Relaxed crystal structures

NaSi3As (R3m), relaxed in r2SCAN:
{"group": "R3m", "cell": {"a": 3.773, "c": 26.431}, "sites": [["Na", "3a", 0, 0, 0], ["As", "3a", 0, 0, 0.7584], ["Si", "3a", 0, 0, 0.4657], ["Si", "3a", 0, 0, 0.5538], ["Si", "3a", 0, 0, 0.2519]]}

CaAl2Si2As2 (R-3m), relaxed in r2SCAN:
{"group": "R-3m", "cell": {"a": 3.935, "c": 34.801}, "sites": [["Ca", "3a", 0, 0, 0], ["As", "6c", 0, 0, 0.389], ["Al", "6c", 0, 0, 0.7523], ["Si", "6c", 0, 0, 0.8225]]}

NaAlSi3As2 (R3m), relaxed in r2SCAN:
{"group": "R3m", "cell": {"a": 3.853, "c": 35.892}, "sites": [["Na", "3a", 0, 0, 0], ["As", "3a", 0, 0, 0.3861], ["Al", "3a", 0, 0, 0.7461], ["Si", "3a", 0, 0, 0.8156], ["Si", "3a", 0, 0, 0.1703], ["Si", "3a", 0, 0, 0.2352], ["As", "3a", 0, 0, 0.5976]]}

NaAlSi3As2 (R3m), relaxed in r2SCAN:
{"group": "R3m", "cell": {"a": 3.857, "c": 37.241}, "sites": [["Na", "3a", 0, 0, 0], ["As", "3a", 0, 0, 0.716], ["Al", "3a", 0, 0, 0.4088], ["Si", "3a", 0, 0, 0.4755], ["Si", "3a", 0, 0, 0.1628], ["Si", "3a", 0, 0, 0.2254], ["As", "3a", 0, 0, 0.9196]]}

LiAlSi7As2 (P3m1), relaxed in r2SCAN:
{"group": "P3m1", "cell": {"a": 3.84, "c": 17.965}, "sites": [["Li", "1a", 0, 0, 0], ["As", "1c", "2/3", "1/3", 0.0725], ["Al", "1b", "1/3", "2/3", 0.1308], ["Si", "1b", "1/3", "2/3", 0.268], ["Si", "1a", 0, 0, 0.3119], ["Si", "1a", 0, 0, 0.4433], ["Si", "1c", "2/3", "1/3", 0.4871], ["Si", "1c", "2/3", "1/3", 0.6185], ["Si", "1b", "1/3", "2/3", 0.6621], ["Si", "1b", "1/3", "2/3", 0.792], ["As", "1a", 0, 0, 0.8488]]}

LiAlSi7As2 (P63mc), relaxed in r2SCAN:
{"group": "P6_3mc", "cell": {"a": 3.84, "c": 35.924}, "sites": [["Li", "2a", 0, 0, 0], ["As", "2b", "1/3", "2/3", 0.5362], ["Al", "2b", "1/3", "2/3", 0.0654], ["Si", "2b", "1/3", "2/3", 0.134], ["Si", "2a", 0, 0, 0.1559], ["Si", "2a", 0, 0, 0.2216], ["Si", "2b", "1/3", "2/3", 0.7435], ["Si", "2b", "1/3", "2/3", 0.8092], ["Si", "2b", "1/3", "2/3", 0.331], ["Si", "2b", "1/3", "2/3", 0.396], ["As", "2a", 0, 0, 0.4243]]}

LiAlGeSi6As2 (P3m1), relaxed in r2SCAN:
{"group": "P3m1", "cell": {"a": 3.858, "c": 18.056}, "sites": [["Li", "1a", 0, 0, 0], ["As", "1c", "2/3", "1/3", 0.0724], ["Al", "1b", "1/3", "2/3", 0.1298], ["Si", "1b", "1/3", "2/3", 0.2664], ["Si", "1a", 0, 0, 0.3097], ["Si", "1a", 0, 0, 0.4405], ["Si", "1c", "2/3", "1/3", 0.4836], ["Si", "1c", "2/3", "1/3", 0.6145], ["Si", "1b", "1/3", "2/3", 0.6572], ["Ge", "1b", "1/3", "2/3", 0.7898], ["As", "1a", 0, 0, 0.8501]]}

LiAlGe2Si7As2 (R3m), relaxed in r2SCAN:
{"group": "R3m", "cell": {"a": 3.868, "c": 63.708}, "sites": [["Li", "3a", 0, 0, 0], ["As", "3a", 0, 0, 0.6871], ["Al", "3a", 0, 0, 0.37], ["Ge", "3a", 0, 0, 0.409], ["Si", "3a", 0, 0, 0.0888], ["Si", "3a", 0, 0, 0.1258], ["Si", "3a", 0, 0, 0.8046], ["Si", "3a", 0, 0, 0.8417], ["Si", "3a", 0, 0, 0.5205], ["Si", "3a", 0, 0, 0.5576], ["Si", "3a", 0, 0, 0.2363], ["Ge", "3a", 0, 0, 0.2739], ["As", "3a", 0, 0, 0.9575]]}

LiAlGe2Si5As2 (P3m1), relaxed in r2SCAN:
{"group": "P3m1", "cell": {"a": 3.867, "c": 18.092}, "sites": [["Li", "1a", 0, 0, 0], ["As", "1c", "2/3", "1/3", 0.074], ["Al", "1b", "1/3", "2/3", 0.1306], ["Ge", "1b", "1/3", "2/3", 0.268], ["Ge", "1a", 0, 0, 0.3187], ["Si", "1a", 0, 0, 0.4514], ["Si", "1c", "2/3", "1/3", 0.4941], ["Si", "1c", "2/3", "1/3", 0.6247], ["Si", "1b", "1/3", "2/3", 0.6671], ["Si", "1b", "1/3", "2/3", 0.7962], ["As", "1a", 0, 0, 0.8513]]}

LiAlGeSi6As2 (P21/m), relaxed in r2SCAN:
{"group": "P2_1/m", "cell": {"a": 6.667, "b": 3.839, "c": 17.848, "beta": 96.88}, "sites": [["Li", "2e", 0.2431, 0.75, -0.0084], ["As", "2e", 0.9428, 0.75, 0.1029], ["As", "2e", 0.4657, 0.25, 0.1089], ["Al", "2e", 0.1341, 0.25, 0.1613], ["Si", "2e", 0.6472, 0.75, 0.1656], ["Ge", "2e", 0.1848, 0.25, 0.2987], ["Si", "2e", 0.6856, 0.75, 0.2997], ["Si", "2e", 0.3685, 0.75, 0.3446], ["Si", "2e", 0.8652, 0.25, 0.3452], ["Si", "2e", 0.4118, 0.75, 0.477], ["Si", "2e", 0.9071, 0.25, 0.4787]]}

LiAlGe2Si5As2 (C2/m), relaxed in r2SCAN:
{"group": "C2/m", "cell": {"a": 36.723, "b": 3.867, "c": 6.711, "beta": 99.4}, "sites": [["Li", "4i", 0.0138, 0, 0.2231], ["Al", "4i", 0.0831, 0, 0.5988], ["Ge", "4i", 0.1509, 0, 0.6618], ["Si", "4i", 0.1743, 0, 0.3492], ["Si", "4i", 0.2396, 0, 0.4056], ["Si", "4i", 0.261, 0, 0.0916], ["Si", "4i", 0.3258, 0, 0.1518], ["Si", "4i", 0.3464, 0, 0.8375], ["Ge", "4i", 0.4133, 0, 0.8889], ["As", "4i", 0.0574, 0, 0.9185], ["As", "4i", 0.4452, 0, 0.5951]]}

LiAlSi7As2 (C2/m), relaxed in r2SCAN:
{"group": "C2/m", "cell": {"a": 36.427, "b": 3.833, "c": 6.668, "beta": 99.28}, "sites": [["Li", "4i", 0.0128, 0, 0.2249], ["Al", "4i", 0.0842, 0, 0.5989], ["Si", "4i", 0.1516, 0, 0.6626], ["Si", "4i", 0.1736, 0, 0.3503], ["Si", "4i", 0.2394, 0, 0.4052], ["Si", "4i", 0.2612, 0, 0.0915], ["Si", "4i", 0.3267, 0, 0.1523], ["Si", "4i", 0.3485, 0, 0.8374], ["Si", "4i", 0.4143, 0, 0.8875], ["As", "4i", 0.0585, 0, 0.9238], ["As", "4i", 0.4448, 0, 0.5984]]}

LiAlSi7As2 (P-3m1), relaxed in r2SCAN:
{"group": "P-3m1", "cell": {"a": 3.851, "c": 35.646}, "sites": [["Si", "2d", "1/3", "2/3", 0.0103], ["Al", "2d", "1/3", "2/3", 0.0795], ["As", "2c", 0, 0, 0.1083], ["Li", "2d", "1/3", "2/3", 0.8548], ["As", "2d", "1/3", "2/3", 0.7795], ["Si", "2d", "1/3", "2/3", 0.2481], ["Si", "2d", "1/3", "2/3", 0.3136], ["Si", "2c", 0, 0, 0.335], ["Si", "2c", 0, 0, 0.4012], ["Si", "2d", "1/3", "2/3", 0.5771], ["Si", "2d", "1/3", "2/3", 0.5109]]}
